Relaxed crystal structures

Cs2EuI4 (I4/mmm), relaxed in r2SCAN:
{"group": "I4/mmm", "cell": {"a": 6.321, "c": 19.399}, "sites": [["Cs", "4e", 0, 0, 0.3617], ["Eu", "2a", 0, 0, 0], ["I", "4c", 0, 0.5, 0], ["I", "4e", 0, 0, 0.1659]]}

Na2Hf2As2O (I4/mmm), relaxed in r2SCAN:
{"group": "I4/mmm", "cell": {"a": 4.289, "c": 15.388}, "sites": [["As", "4e", 0, 0, 0.3799], ["O", "2a", 0, 0, 0], ["Hf", "4c", 0, 0.5, 0], ["Na", "4e", 0, 0, 0.1849]]}

Mg2Re2Si2C (I4/mmm), relaxed in r2SCAN:
{"group": "I4/mmm", "cell": {"a": 4.108, "c": 12.952}, "sites": [["Si", "4e", 0, 0, 0.3792], ["C", "2a", 0, 0, 0], ["Re", "4c", 0, 0.5, 0], ["Mg", "4e", 0, 0, 0.1723]]}

Ca2W2Si2C (I4/mmm), relaxed in r2SCAN:
{"group": "I4/mmm", "cell": {"a": 4.158, "c": 15.098}, "sites": [["Si", "4e", 0, 0, 0.3896], ["C", "2a", 0, 0, 0], ["W", "4c", 0, 0.5, 0], ["Ca", "4e", 0, 0, 0.1691]]}

Ca2Lu2Si2O (I4/mmm), relaxed in r2SCAN:
{"group": "I4/mmm", "cell": {"a": 4.474, "c": 15.559}, "sites": [["Si", "4e", 0, 0, 0.3742], ["O", "2a", 0, 0, 0], ["Lu", "4c", 0, 0.5, 0], ["Ca", "4e", 0, 0, 0.175]]}

Ca2Hf2Si2C (I4/mmm), relaxed in r2SCAN:
{"group": "I4/mmm", "cell": {"a": 4.411, "c": 15.284}, "sites": [["Si", "4e", 0, 0, 0.3782], ["C", "2a", 0, 0, 0], ["Hf", "4c", 0, 0.5, 0], ["Ca", "4e", 0, 0, 0.1709]]}

Na2Hf2Bi2O (I4/mmm), relaxed in r2SCAN:
{"group": "I4/mmm", "cell": {"a": 4.387, "c": 17.031}, "sites": [["Bi", "4e", 0, 0, 0.3728], ["O", "2a", 0, 0, 0], ["Hf", "4c", 0, 0.5, 0], ["Na", "4e", 0, 0, 0.1793]]}

Na2Ta2CSb2 (I4/mmm), relaxed in r2SCAN:
{"group": "I4/mmm", "cell": {"a": 4.299, "c": 16.133}, "sites": [["Sb", "4e", 0, 0, 0.3747], ["C", "2a", 0, 0, 0], ["Ta", "4c", 0, 0.5, 0], ["Na", "4e", 0, 0, 0.1731]]}

K2Hf2As2O (I4/mmm), relaxed in r2SCAN:
{"group": "I4/mmm", "cell": {"a": 4.332, "c": 17.397}, "sites": [["As", "4e", 0, 0, 0.3941], ["O", "2a", 0, 0, 0], ["Hf", "4c", 0, 0.5, 0], ["K", "4e", 0, 0, 0.1812]]}
